Relaxed structures from a DFT study of a free-standing (001) film of 6 cation layers cut from monoclinic (P21/c) ZrO2; with 1 H2O taken up on each face per 27 Å² cell

They can include metastable forms, forms that only their symmetry keeps from distorting, and reference structures, such as a clean host or a free molecule. Many lattices were held, and may come from another functional. Learned potentials proposed many of the starting structures, and made any amorphous part.

A film (4 H, 26 O and 12 Zr atoms), relaxed in r2SCAN+rVV10:
42
Lattice="5.1297 0 0 0 5.2336 0 0 0 30.8" pbc="T T F"
H 3.42 3.252 7.017
O 3.955 3.902 7.479
H 0.651 5.042 7.676
O 4.454 1.327 7.761
O 1.268 4.457 8.158
Zr 3.115 0.232 8.697
Zr 0.069 2.788 8.943
O 1.852 1.794 9.208
O 3.7 3.996 10.062
O 4.156 1.308 10.321
O 0.894 3.53 10.89
Zr 2.571 2.43 11.238
Zr 4.835 5.011 11.676
O 1.425 0.89 11.937
O 3.251 3.883 12.658
O 3.737 1.347 12.909
O 0.459 4.345 13.57
Zr 2.179 0.227 13.876
Zr 4.395 2.834 14.294
O 0.989 1.735 14.587
O 2.827 3.966 15.277
O 3.311 1.269 15.524
O 0.02 3.5 16.214
Zr 1.745 2.401 16.507
Zr 3.959 5.007 16.925
O 0.55 0.89 17.231
O 2.401 3.888 17.892
O 2.887 1.352 18.143
O 4.713 4.344 18.864
Zr 1.303 0.224 19.125
Zr 3.567 2.805 19.563
O 0.115 1.705 19.91
O 1.984 3.927 20.48
O 2.439 1.239 20.739
O 4.287 3.441 21.594
Zr 0.942 2.448 21.858
Zr 3.026 5.004 22.104
O 4.873 0.778 22.643
O 1.686 3.91 23.04
H 0.36 0.191 23.122
O 2.186 1.334 23.321
H 2.721 1.984 23.783

A film (4 H, 26 O and 12 Zr atoms), relaxed in r2SCAN+rVV10:
42
Lattice="5.1297 0 0 0 5.2336 0 0 0 30.8" pbc="T T F"
H 3.428 3.252 7.023
O 3.963 3.903 7.484
H 0.658 5.053 7.691
O 4.466 1.328 7.764
O 1.274 4.464 8.169
Zr 3.125 0.235 8.7
Zr 0.079 2.789 8.948
O 1.865 1.801 9.208
O 3.71 4 10.066
O 4.167 1.31 10.322
O 0.898 3.525 10.903
Zr 2.583 2.434 11.24
Zr 4.846 5.016 11.68
O 1.442 0.885 11.932
O 3.261 3.888 12.662
O 3.75 1.354 12.907
O 0.462 4.364 13.584
Zr 2.192 0.232 13.875
Zr 4.406 2.839 14.296
O 1.011 1.757 14.573
O 2.839 3.974 15.28
O 3.328 1.274 15.516
O 0.02 3.484 16.231
Zr 1.758 2.404 16.502
Zr 3.977 5.021 16.92
O 0.585 0.865 17.2
O 2.413 3.894 17.893
O 2.906 1.364 18.129
O 4.711 4.387 18.879
Zr 1.331 0.214 19.118
Zr 3.562 2.832 19.552
O 0.162 1.755 19.854
O 2.021 3.96 20.495
O 2.473 1.255 20.711
O 4.297 3.431 21.593
Zr 0.878 2.314 21.83
Zr 3.171 5.085 22.057
O 4.892 0.781 22.465
O 1.678 3.92 23.129
O 2.225 1.33 23.309
H 1.03 4.613 23.356
H 2.761 1.975 23.777

A film (4 H, 26 O and 12 Zr atoms), relaxed in r2SCAN+rVV10:
42
Lattice="5.1297 0 0 0 5.2336 0 0 0 30.8" pbc="T T F"
H 3.422 3.235 7.001
O 3.956 3.886 7.464
O 4.463 1.311 7.744
H 0.652 5.043 7.673
O 1.268 4.451 8.147
Zr 3.12 0.219 8.679
Zr 0.074 2.776 8.926
O 1.861 1.786 9.187
O 3.705 3.985 10.045
O 4.162 1.296 10.302
O 0.895 3.51 10.879
Zr 2.577 2.416 11.22
Zr 4.84 4.999 11.658
O 1.435 0.87 11.912
O 3.256 3.868 12.641
O 3.745 1.333 12.888
O 0.459 4.342 13.557
Zr 2.185 0.213 13.855
Zr 4.401 2.82 14.274
O 1.004 1.734 14.554
O 2.834 3.956 15.261
O 3.321 1.259 15.5
O 0.022 3.474 16.196
Zr 1.752 2.385 16.483
Zr 3.974 5 16.898
O 0.575 0.857 17.181
O 2.407 3.876 17.88
O 2.895 1.343 18.125
O 4.726 4.344 18.821
Zr 1.323 0.201 19.1
Zr 3.549 2.835 19.539
O 0.127 1.703 19.839
O 2.001 3.97 20.491
O 2.456 1.276 20.737
O 4.36 3.498 21.49
Zr 0.843 2.285 21.79
Zr 3.152 5.062 22.066
O 4.752 0.875 22.494
O 1.906 3.654 23.145
O 2.029 1.106 23.371
H 2.279 2.99 23.746
H 1.343 0.58 23.799
